Relaxed structures from a DFT study of an O vacancy near the interface of amorphous HfO2 on amorphous InGaZnO4

They can include metastable forms and reference structures, such as a clean host or a free molecule. Learned potentials proposed many of the starting structures, and made any amorphous part.

A reaction's end (Ga20H2Hf40In20O159Zn20, charge +2), relaxed in r2SCAN:
261
Lattice="11 0 0 0 11 0 0 0 26.3517" pbc="T T T"
H 8.354 3.803 0.058
Zn 6.361 4.88 0.061
H 8.146 1.55 0.155
O 6.071 8.368 0.165
In 1.722 9.304 0.262
O 4.41 5.589 0.44
O 5.176 0.048 0.473
O 3.439 8.217 0.643
Ga 0.751 4.341 0.704
O 10.29 5.593 0.853
Zn 5.18 1.993 0.971
In 9.731 1.99 1.085
O 0.177 7.951 1.144
O 7.778 10.113 1.353
Zn 6.907 7.356 1.605
O 7.175 5.357 1.729
In 4.822 9.534 1.827
In 1.892 1.019 1.932
In 9.694 9.483 1.883
O 0.73 10.284 1.876
O 0.673 2.786 1.95
O 1.792 5.337 1.974
O 3.635 2.147 2.196
O 6.591 2.425 2.224
In 3.641 6.55 2.195
Zn 7.263 0.666 2.289
Ga 8.983 5.538 2.277
O 8.694 7.506 2.315
Ga 0.674 6.786 2.5
O 9.237 3.693 2.7
O 9.243 0.897 2.842
O 5.338 7.722 2.793
O 3.211 10.443 2.83
Zn 2.982 3.776 2.906
Zn 6.24 4.113 3.05
O 2.028 7.831 3.102
O 5.859 10.809 3.442
O 4.525 4.869 3.48
O 10.446 5.975 3.634
Ga 1.644 9.609 3.607
Zn 4.243 0.924 3.726
In 0.111 3.873 3.811
O 10.321 9.251 3.94
O 1.227 0.602 4.121
Zn 8.354 2.474 4.059
O 7.665 5.972 4.529
O 1.994 3.992 4.565
In 9.102 7.597 4.572
In 10.21 0.293 4.688
In 5.762 7.165 4.779
Ga 6.823 10.358 4.933
O 6.795 3.267 4.981
O 3.651 6.796 4.971
O 7.268 8.627 5.013
O 10.174 2.658 5.215
O 8.178 0.634 5.317
O 3.745 1.757 5.378
O 2.1 9.429 5.441
In 3.634 4.788 5.586
Ga 7.269 4.802 5.903
In 2.044 0.616 6.119
Zn 5.424 2.142 6.099
Ga 3 7.996 6.158
O 5.639 5.575 6.325
O 5.937 0.083 6.375
O 9.909 7.517 6.507
O 10.993 10.711 6.55
O 4.765 8.441 6.732
Zn 0.391 8.773 6.852
Ga 10.624 3.062 6.979
Ga 7.736 0.963 7.158
O 0.074 4.777 7.432
O 8.346 4.873 7.391
O 1.819 7.43 7.427
Ga 4.864 10.103 7.522
O 1.003 1.928 7.604
O 3.265 4.483 7.597
Ga 9.752 6.098 7.621
O 6.476 2.269 7.694
O 3.134 10.704 7.729
O 9.199 2.156 7.795
Zn 5.567 6.934 7.751
Zn 1.733 5.608 8.136
O 8.469 10.576 8.11
In 10.407 0.391 8.488
O 7.213 7.239 8.699
In 7.798 3.471 8.947
O 0.585 9.53 8.869
O 5.759 10.404 9.072
Zn 2.02 2.265 9.176
Ga 4.193 4.514 9.286
O 4.515 6.417 9.271
O 10.262 6.679 9.349
In 7.567 9.161 9.287
Ga 2.366 9.98 9.287
Zn 5.494 1.383 9.461
O 3.934 2.654 9.548
O 6.096 4.454 10.03
O 3.657 8.887 9.982
O 2.393 5.391 10.117
Ga 10.893 8.334 10.114
O 2.147 0.46 10.298
O 7.178 1.942 10.272
O 10.092 0.943 10.444
O 9.04 3.967 10.577
In 6.33 6.571 10.574
Ga 3.157 7.133 10.552
O 9.269 9.035 10.632
Ga 9.634 5.692 10.796
O 1.342 2.745 10.955
O 1.409 7.913 11.084
O 6.482 8.752 11.106
Ga 4.92 9.834 11.102
O 5.067 0.661 11.328
In 8.3 0.628 11.368
Zn 0.652 0.609 11.587
In 3.391 1.823 11.584
Ga 1.706 4.398 11.644
O 8.181 6.422 11.634
Zn 6.732 3.309 11.713
O 0.005 5.209 11.914
O 4.544 6.735 11.888
O 3.507 3.907 12.12
In 9.854 3.214 12.432
In 8.576 8.435 12.577
O 0.277 9.95 12.576
O 4.204 9.393 12.766
O 7.918 2.159 12.885
Ga 4.458 5.213 12.89
Ga 1.062 8.331 12.971
O 8.085 10.497 13.048
O 6.184 4.517 13.15
O 10.767 1.557 13.217
O 2.639 0.998 13.331
O 10.395 7.477 13.348
O 2.018 6.691 13.447
Zn 5.502 8.224 13.451
O 1.198 3.914 13.587
Zn 7.76 5.781 13.695
O 7.201 7.61 13.85
O 9.39 4.593 13.977
Zn 10.248 10.713 13.955
Hf 0.229 5.719 14.111
Zn 3.286 10.308 14.148
Hf 1.428 2.119 14.456
Hf 7.426 0.978 14.627
O 4.253 5.505 14.716
O 1.847 8.853 14.743
O 5.659 2.261 15.063
Hf 2.992 7.125 15.259
O 4.706 8.213 15.298
Hf 5.678 4.239 15.386
O 8.965 10.887 15.414
O 0.663 0.317 15.53
O 8.439 2.368 15.718
O 7.343 5.219 15.673
O 6.085 10.845 15.72
O 2.885 2.612 15.835
O 1.654 5.645 15.831
O 0.106 2.8 15.933
O 10.202 6.036 15.89
O 3.356 10.718 16.058
Hf 9.19 4.284 16.17
Hf 4.517 1.265 16.505
Hf 10.005 1.171 16.577
Hf 5.826 9.053 16.737
Hf 1.313 9.74 16.692
O 7.522 8.101 16.905
O 2.403 7.858 17.132
O 10.801 8.285 17.124
O 5.383 4.298 17.327
Hf 1.762 3.372 17.45
Hf 0.596 6.43 17.416
O 10.887 4.365 17.628
O 8.314 4.643 17.942
O 5.088 7.418 17.889
O 10.448 10.625 17.859
O 5.837 1.485 18.034
Hf 6.743 6.12 18.114
Hf 9.037 8.797 18.115
O 9.328 2.024 18.304
O 3.456 2.285 18.25
O 2.234 10.279 18.348
O 2.117 5.152 18.543
O 5.095 9.937 18.509
O 7.954 10.439 18.6
O 1.014 2.017 18.665
Hf 3.55 8.512 18.971
Hf 5.198 3.237 19.123
O 8.113 7.212 19.159
Hf 9.829 3.836 19.275
O 10.606 6.13 19.309
Hf 9.62 0.482 19.641
Hf 2.53 0.868 19.646
Hf 6.284 0.269 19.728
O 5.833 5.312 19.681
O 1.673 7.784 19.678
O 9.975 8.867 19.993
O 6.817 2.524 20.155
Hf 1.396 5.766 20.347
O 4.528 1.288 20.371
O 8.616 4.844 20.489
O 0.451 0.195 20.619
O 4.266 7.619 20.625
O 2.963 9.944 20.612
O 4.12 3.851 20.749
O 0.424 4.048 20.731
O 9.617 2.282 20.786
Hf 9.273 6.776 20.849
O 8.082 0.204 20.96
Hf 0.82 9.132 20.992
O 2.237 1.986 21.389
O 5.958 9.94 21.433
Hf 4.682 5.737 21.532
Hf 7.589 3.568 21.664
O 0.178 7.063 21.751
O 7.882 7.856 21.845
Hf 0.344 2.255 21.854
O 2.562 5.954 21.969
Hf 4.174 9.24 22.217
Hf 4.074 2.343 22.267
O 6.512 5.194 22.265
Hf 7.867 9.795 22.39
O 2.069 8.729 22.61
O 9.972 9.582 22.612
O 6.151 2.432 22.841
O 8.982 5.647 22.783
O 4.039 0.257 22.86
O 5.025 7.386 23.049
O 4.132 4.276 23.169
O 8.668 2.944 23.293
Hf 1.546 6.982 23.404
O 0.522 0.839 23.467
O 0.382 3.42 23.511
Hf 7.251 6.709 23.511
O 7.122 8.76 24.088
O 8.441 0.156 24.167
O 3.19 2.16 24.3
Hf 9.718 4.511 24.267
Hf 10.355 10.399 24.395
Hf 7.193 2.082 24.48
O 4.004 9.291 24.507
O 0.138 6.023 24.579
O 6.113 0.406 24.677
O 2.954 6.313 24.713
Hf 4.078 0.269 24.876
O 5.892 5.908 24.852
O 0.615 8.649 24.901
Hf 1.116 2.061 25.002
Hf 3.846 4.31 25.1
O 8.535 6.422 25.138
Hf 4.572 7.43 25.246
O 8.016 3.867 25.511
O 5.492 3.059 25.687
Hf 7.199 9.942 25.733
Hf 10.163 7.284 25.835
O 9.245 9.185 25.838
O 10.571 3.317 25.914
O 10.805 0.741 25.982
O 2.117 3.71 25.976
O 2.373 0.378 26.121

A reaction's end (Ga20H2Hf40In20O159Zn20, charge +2), relaxed in r2SCAN:
261
Lattice="11 0 0 0 11 0 0 0 26.3517" pbc="T T T"
H 5.669 0.376 0.199
H 8.108 1.586 0.203
O 6.055 8.474 0.17
In 1.703 9.315 0.258
O 4.369 5.74 0.44
O 4.83 0.34 0.712
Ga 0.817 4.341 0.713
O 3.449 8.304 0.664
O 10.344 5.61 0.886
In 9.645 2.147 1.046
Zn 5.049 2.377 1.133
O 0.165 7.982 1.13
O 7.759 10.175 1.286
Zn 6.864 7.355 1.579
O 7.166 5.387 1.69
In 9.679 9.531 1.873
In 4.807 9.554 1.873
O 0.72 10.312 1.866
In 1.835 1.058 1.971
O 0.632 2.827 1.977
O 1.791 5.355 2.008
Ga 8.971 5.568 2.242
In 3.623 6.586 2.218
Zn 7.271 0.721 2.271
O 3.529 2.221 2.309
O 8.665 7.545 2.285
O 6.529 2.456 2.366
Ga 0.645 6.806 2.483
O 9.195 3.734 2.712
O 9.232 0.94 2.808
O 5.338 7.742 2.806
O 3.189 10.471 2.857
Zn 2.906 3.846 3.012
Zn 6.263 4.228 3.088
O 1.997 7.855 3.096
O 5.856 10.82 3.415
O 4.504 4.903 3.506
O 10.409 6.017 3.628
Ga 1.619 9.63 3.61
Zn 4.236 0.948 3.742
In 0.062 3.916 3.827
O 10.29 9.29 3.928
O 1.199 0.628 4.124
Zn 8.296 2.508 4.058
O 7.619 5.998 4.522
In 9.078 7.623 4.554
In 10.179 0.339 4.672
O 1.921 4.075 4.657
In 5.739 7.211 4.803
Ga 6.81 10.389 4.922
O 6.77 3.314 5.026
O 3.628 6.839 4.971
O 7.258 8.66 5.02
O 10.141 2.685 5.22
O 8.15 0.675 5.304
O 3.72 1.779 5.393
O 2.058 9.449 5.447
In 3.617 4.842 5.62
Ga 7.245 4.85 5.928
In 2.016 0.641 6.123
Zn 5.4 2.184 6.105
Ga 2.973 8.028 6.168
O 5.616 5.626 6.348
O 5.913 0.116 6.356
O 9.889 7.537 6.494
O 10.961 10.743 6.539
O 4.746 8.474 6.727
Zn 0.364 8.801 6.844
Ga 10.61 3.089 6.98
Ga 7.718 0.994 7.152
O 8.331 4.907 7.405
O 1.799 7.452 7.436
O 0.054 4.801 7.45
Ga 4.849 10.14 7.512
O 0.983 1.951 7.608
O 3.249 4.506 7.619
Ga 9.739 6.13 7.625
O 6.454 2.287 7.705
O 3.113 10.719 7.723
O 9.18 2.183 7.793
Zn 5.544 6.982 7.771
O 8.449 10.603 8.101
Zn 1.713 5.63 8.153
In 10.389 0.416 8.482
O 7.204 7.264 8.698
O 0.568 9.554 8.864
In 7.785 3.492 8.95
O 5.745 10.424 9.06
Zn 2.008 2.288 9.177
Ga 4.183 4.534 9.302
O 4.505 6.439 9.286
In 7.552 9.187 9.284
Ga 2.353 9.995 9.284
O 10.251 6.705 9.354
Zn 5.485 1.401 9.462
O 3.924 2.671 9.552
O 6.086 4.473 10.037
O 3.643 8.906 9.986
O 2.389 5.407 10.13
Ga 10.881 8.361 10.116
O 2.139 0.478 10.292
O 7.17 1.958 10.272
O 10.085 0.965 10.44
O 9.027 3.985 10.581
In 6.329 6.589 10.577
Ga 3.151 7.151 10.564
O 9.254 9.062 10.63
Ga 9.63 5.707 10.798
O 1.333 2.763 10.958
O 1.397 7.923 11.08
O 6.468 8.765 11.1
Ga 4.908 9.847 11.105
O 5.06 0.672 11.326
In 8.293 0.636 11.359
Zn 0.646 0.619 11.579
In 3.384 1.835 11.58
O 8.178 6.441 11.636
Zn 6.738 3.321 11.715
Ga 1.704 4.413 11.655
O 10.998 5.218 11.916
O 4.544 6.746 11.899
O 3.506 3.915 12.126
In 9.855 3.218 12.427
In 8.572 8.447 12.578
O 0.27 9.946 12.554
O 4.199 9.399 12.769
O 7.921 2.163 12.878
Ga 4.463 5.218 12.893
Ga 1.059 8.331 12.967
O 8.042 10.5 13.028
O 10.768 1.557 13.211
O 6.191 4.523 13.156
O 2.633 0.998 13.322
O 2.015 6.687 13.434
O 10.39 7.486 13.358
Zn 5.502 8.231 13.448
O 1.19 3.917 13.588
Zn 7.761 5.791 13.713
O 7.2 7.618 13.856
Zn 10.27 10.707 13.948
O 9.384 4.594 13.977
Hf 0.222 5.723 14.113
Zn 3.279 10.313 14.147
Hf 1.43 2.12 14.452
Hf 7.419 0.961 14.606
O 4.256 5.497 14.721
O 1.848 8.849 14.733
O 5.655 2.245 15.052
Hf 2.996 7.124 15.248
O 4.713 8.206 15.298
Hf 5.679 4.223 15.383
O 8.961 10.86 15.38
O 0.672 0.302 15.507
O 8.438 2.349 15.695
O 7.342 5.209 15.694
O 6.088 10.829 15.719
O 2.889 2.598 15.837
O 1.657 5.647 15.815
O 0.101 2.778 15.927
O 10.203 6.014 15.9
O 3.349 10.717 16.057
Hf 9.199 4.257 16.168
Hf 10 1.141 16.543
Hf 4.53 1.247 16.505
Hf 5.853 9.026 16.732
Hf 1.324 9.732 16.693
O 7.536 8.05 16.896
O 2.42 7.846 17.125
O 10.82 8.256 17.118
O 5.387 4.263 17.324
Hf 0.616 6.407 17.414
Hf 1.778 3.341 17.459
O 10.909 4.338 17.622
O 10.484 10.597 17.817
O 8.329 4.59 17.946
O 5.11 7.397 17.887
O 5.865 1.469 18.03
Hf 6.761 6.083 18.095
Hf 9.052 8.748 18.101
O 9.338 1.975 18.27
O 3.477 2.257 18.253
O 2.251 10.253 18.354
O 2.14 5.122 18.539
O 5.113 9.919 18.495
O 7.97 10.396 18.559
O 1.031 2.002 18.687
Hf 3.571 8.49 18.965
Hf 5.219 3.21 19.128
O 8.147 7.159 19.146
Hf 9.857 3.769 19.257
O 10.627 6.104 19.301
Hf 9.673 0.423 19.608
Hf 6.313 0.242 19.707
Hf 2.562 0.839 19.66
O 5.849 5.282 19.671
O 1.696 7.752 19.67
O 9.984 8.883 19.975
O 6.835 2.486 20.173
Hf 1.415 5.731 20.344
O 4.561 1.265 20.369
O 8.648 4.768 20.491
O 0.502 0.154 20.606
O 4.288 7.595 20.626
O 3.011 9.918 20.61
O 9.682 2.209 20.721
O 0.437 4.021 20.736
O 4.141 3.824 20.761
Hf 9.292 6.686 20.84
O 8.121 0.155 20.92
Hf 0.841 9.099 20.978
O 2.273 1.954 21.405
O 6.002 9.889 21.412
Hf 4.694 5.71 21.536
Hf 7.619 3.507 21.68
O 0.183 7.027 21.735
Hf 0.366 2.219 21.848
O 7.902 7.768 21.813
O 2.577 5.926 21.965
Hf 4.213 9.193 22.211
Hf 4.11 2.341 22.282
O 6.516 5.125 22.26
Hf 7.929 9.71 22.304
O 2.095 8.696 22.589
O 10.026 9.543 22.583
O 8.967 5.572 22.8
O 4.147 0.238 22.857
O 6.202 2.368 22.914
O 5.059 7.345 23.046
O 8.821 2.762 23.17
O 4.166 4.264 23.2
O 0.587 0.794 23.448
Hf 1.545 6.959 23.398
O 0.432 3.37 23.51
Hf 7.246 6.63 23.502
O 7.16 8.687 24.017
O 8.441 0.074 24.116
O 3.201 2.115 24.266
Hf 9.71 4.397 24.26
Hf 10.437 10.378 24.354
Hf 7.356 2.03 24.482
O 4.017 9.291 24.495
O 0.131 5.978 24.561
O 2.959 6.35 24.7
Hf 4.045 0.277 24.84
O 5.888 5.893 24.896
O 0.647 8.619 24.872
Hf 1.142 2.053 25.001
O 6.145 0.384 25.067
Hf 3.92 4.382 25.151
O 8.507 6.431 25.184
O 8.052 3.755 25.293
Hf 4.574 7.434 25.292
Hf 7.399 9.809 25.637
O 5.467 3.139 25.786
Hf 10.192 7.218 25.824
O 9.342 9.164 25.825
O 10.737 0.78 25.926
O 10.65 3.35 25.918
O 2.313 0.349 26.035
O 2.203 3.679 26.015
Zn 6.729 4.787 26.266

A reaction's end (Ga20H2Hf40In20O159Zn20, charge +2), relaxed in r2SCAN:
261
Lattice="11 0 0 0 11 0 0 0 26.3517" pbc="T T T"
H 8.06 1.227 0.026
O 6.074 8.383 0.181
In 1.714 9.33 0.241
H 7.651 1.801 0.329
O 5.173 0.048 0.449
O 4.374 5.728 0.454
Ga 0.897 4.432 0.698
O 3.432 8.281 0.672
Zn 5.182 2 0.92
O 10.4 5.682 0.957
O 0.164 8.03 1.104
In 9.858 2.258 1.194
O 7.825 10.267 1.286
Zn 6.884 7.322 1.587
O 7.216 5.368 1.692
In 9.699 9.54 1.826
In 4.822 9.565 1.828
In 1.929 1.051 1.936
O 0.744 10.337 1.874
O 6.714 2.461 2.031
O 0.798 2.879 2.017
O 1.839 5.386 2.031
O 3.702 2.151 2.212
In 3.646 6.6 2.243
Ga 8.996 5.598 2.303
O 8.685 7.559 2.294
Zn 7.295 0.699 2.403
Ga 0.645 6.828 2.442
O 9.305 3.771 2.741
O 9.258 1.04 2.827
O 5.359 7.768 2.804
Zn 3.023 3.784 2.913
Zn 6.247 4.093 2.929
O 3.227 10.468 2.852
O 1.99 7.869 3.095
O 4.58 4.868 3.474
O 5.884 10.842 3.465
Ga 1.64 9.642 3.596
O 10.465 6.055 3.668
Zn 4.242 0.926 3.756
In 0.177 3.988 3.865
O 10.284 9.325 3.904
O 1.245 0.63 4.128
Zn 8.431 2.545 4.11
O 7.703 6.001 4.503
O 2.061 4 4.594
In 9.125 7.65 4.568
In 10.23 0.337 4.676
In 5.797 7.183 4.77
O 6.815 3.28 4.935
O 3.677 6.815 4.926
O 7.288 8.646 5.038
Ga 6.846 10.372 4.958
O 10.214 2.713 5.217
O 8.203 0.653 5.32
O 3.763 1.76 5.401
O 2.099 9.444 5.434
In 3.695 4.811 5.585
Ga 7.295 4.817 5.864
In 2.054 0.628 6.13
Zn 5.446 2.159 6.096
Ga 3.013 8.006 6.123
O 5.674 5.6 6.31
O 5.956 0.098 6.389
O 9.922 7.546 6.509
O 0.003 10.731 6.545
O 4.776 8.449 6.716
Zn 0.416 8.788 6.85
Ga 10.643 3.081 6.995
Ga 7.755 0.979 7.166
O 0.095 4.801 7.422
O 8.367 4.879 7.362
O 1.846 7.432 7.401
Ga 4.874 10.107 7.522
O 1.019 1.942 7.61
O 3.304 4.502 7.592
Ga 9.765 6.116 7.61
O 6.499 2.296 7.679
O 3.145 10.705 7.73
O 9.218 2.168 7.796
Zn 5.576 6.946 7.75
Zn 1.761 5.617 8.123
O 8.48 10.586 8.112
In 10.422 0.395 8.487
O 7.226 7.242 8.694
In 7.806 3.491 8.939
O 0.599 9.527 8.863
O 5.769 10.408 9.071
Zn 2.03 2.267 9.187
Ga 4.207 4.519 9.289
O 4.529 6.425 9.273
O 10.27 6.682 9.346
In 7.577 9.165 9.284
Ga 2.38 9.98 9.289
Zn 5.501 1.385 9.468
O 3.946 2.657 9.552
O 6.106 4.458 10.03
O 3.666 8.889 9.99
O 2.409 5.388 10.115
Ga 10.902 8.335 10.113
O 2.155 0.46 10.299
O 7.191 1.945 10.255
O 10.108 0.939 10.441
O 9.049 3.969 10.57
In 6.34 6.577 10.575
Ga 3.168 7.132 10.557
O 9.277 9.034 10.628
Ga 9.642 5.693 10.794
O 1.35 2.747 10.959
O 1.415 7.903 11.085
O 6.491 8.75 11.101
Ga 4.931 9.832 11.111
O 5.074 0.661 11.333
In 8.311 0.632 11.357
Zn 0.662 0.592 11.592
In 3.396 1.823 11.591
Ga 1.712 4.401 11.649
O 8.189 6.422 11.632
Zn 6.746 3.31 11.708
O 0.009 5.206 11.914
O 4.552 6.73 11.892
O 3.507 3.904 12.132
In 9.863 3.212 12.433
In 8.579 8.429 12.572
O 0.274 9.928 12.571
O 4.217 9.389 12.773
O 7.92 2.153 12.874
Ga 4.469 5.207 12.893
Ga 1.059 8.308 12.973
O 8.072 10.49 13.027
O 10.757 1.537 13.206
O 6.195 4.513 13.153
O 2.623 0.978 13.32
O 2.017 6.665 13.447
O 10.392 7.463 13.359
Zn 5.507 8.219 13.468
O 1.179 3.894 13.587
Zn 7.766 5.775 13.716
O 7.208 7.603 13.852
Zn 10.244 10.694 13.948
O 9.385 4.581 13.981
Hf 0.224 5.703 14.123
Zn 3.272 10.29 14.143
Hf 1.413 2.097 14.453
Hf 7.412 0.957 14.611
O 4.259 5.486 14.721
O 1.845 8.827 14.738
O 5.647 2.239 15.045
Hf 2.993 7.102 15.261
O 4.709 8.188 15.31
Hf 5.68 4.214 15.387
O 8.948 10.861 15.396
O 0.653 0.293 15.519
O 8.422 2.347 15.704
O 7.342 5.2 15.699
O 6.072 10.814 15.704
O 2.871 2.592 15.823
O 1.654 5.623 15.836
O 0.085 2.778 15.926
O 10.2 6.006 15.905
O 3.329 10.699 16.051
Hf 9.191 4.253 16.183
Hf 4.502 1.238 16.484
Hf 9.987 1.141 16.565
Hf 5.844 9.022 16.742
Hf 1.308 9.717 16.69
O 7.534 8.06 16.9
O 2.41 7.834 17.131
O 10.806 8.252 17.131
O 5.363 4.262 17.324
Hf 1.755 3.345 17.445
Hf 0.602 6.403 17.433
O 10.889 4.338 17.634
O 10.447 10.59 17.838
O 5.105 7.378 17.9
O 5.805 1.445 18.012
O 8.321 4.599 17.964
Hf 6.753 6.072 18.124
Hf 9.036 8.755 18.116
O 3.433 2.254 18.237
O 9.318 1.985 18.282
O 2.225 10.247 18.35
O 5.091 9.899 18.501
O 2.115 5.115 18.555
O 7.941 10.395 18.583
O 0.998 1.991 18.657
Hf 3.562 8.474 18.969
Hf 5.163 3.198 19.113
O 8.119 7.172 19.165
Hf 9.848 3.788 19.282
O 10.611 6.105 19.322
Hf 9.628 0.431 19.628
Hf 2.513 0.84 19.644
Hf 6.274 0.246 19.715
O 5.876 5.232 19.701
O 1.682 7.743 19.662
O 9.97 8.858 20.003
O 6.812 2.478 20.084
O 4.508 1.276 20.357
Hf 1.387 5.726 20.362
O 8.673 4.821 20.53
O 0.462 0.146 20.619
O 4.26 7.578 20.635
O 2.966 9.903 20.604
O 9.666 2.208 20.725
O 4.095 3.842 20.755
O 0.421 4.014 20.762
O 8.07 0.176 20.941
Hf 9.27 6.77 20.878
Hf 0.852 9.091 20.967
O 2.206 1.96 21.383
O 5.932 9.925 21.417
Hf 7.494 3.595 21.576
Hf 4.645 5.718 21.565
O 0.172 7.065 21.745
O 7.84 7.848 21.831
Hf 0.318 2.212 21.875
O 2.534 5.942 21.995
Hf 4.159 9.214 22.232
Hf 4.028 2.338 22.273
O 6.488 5.209 22.276
Hf 7.833 9.775 22.376
O 2.06 8.71 22.61
O 6.107 2.432 22.746
O 9.905 9.595 22.663
O 4.022 0.227 22.839
O 8.958 5.728 22.852
O 8.671 2.942 23.091
O 5.032 7.368 23.079
O 4.126 4.277 23.197
Hf 1.509 6.976 23.434
O 0.522 0.818 23.518
O 0.347 3.382 23.54
Hf 7.215 6.706 23.524
O 7.121 8.752 24.086
O 8.418 0.214 24.205
O 3.148 2.112 24.256
Hf 7.202 2.085 24.341
Hf 9.645 4.43 24.272
Hf 10.322 10.414 24.417
O 3.978 9.283 24.527
O 6.081 0.402 24.634
O 0.076 6.022 24.593
O 2.931 6.354 24.716
Hf 4.054 0.269 24.85
O 5.859 5.837 24.886
O 0.582 8.663 24.898
Hf 1.132 2.097 25.023
Hf 3.991 4.367 25.159
O 8.448 6.316 25.267
Hf 4.547 7.416 25.312
O 8.136 3.593 25.426
O 5.514 3.024 25.63
Hf 7.137 9.949 25.716
Hf 10.116 7.267 25.844
O 9.199 9.166 25.821
O 10.661 0.875 26.032
O 10.689 3.438 25.974
O 2.245 3.708 26.007
O 2.324 0.41 26.119
Zn 6.887 4.845 26.216
